Relaxed crystal structures

BaAlGeH (P3m1), relaxed in PBEsol:
{"group": "P3m1", "cell": {"a": 4.329, "c": 5.089}, "sites": [["Ba", "1a", 0, 0, 0], ["Al", "1b", "1/3", "2/3", 0.4614], ["Ge", "1c", "2/3", "1/3", 0.5459], ["H", "1b", "1/3", "2/3", 0.1193]]}
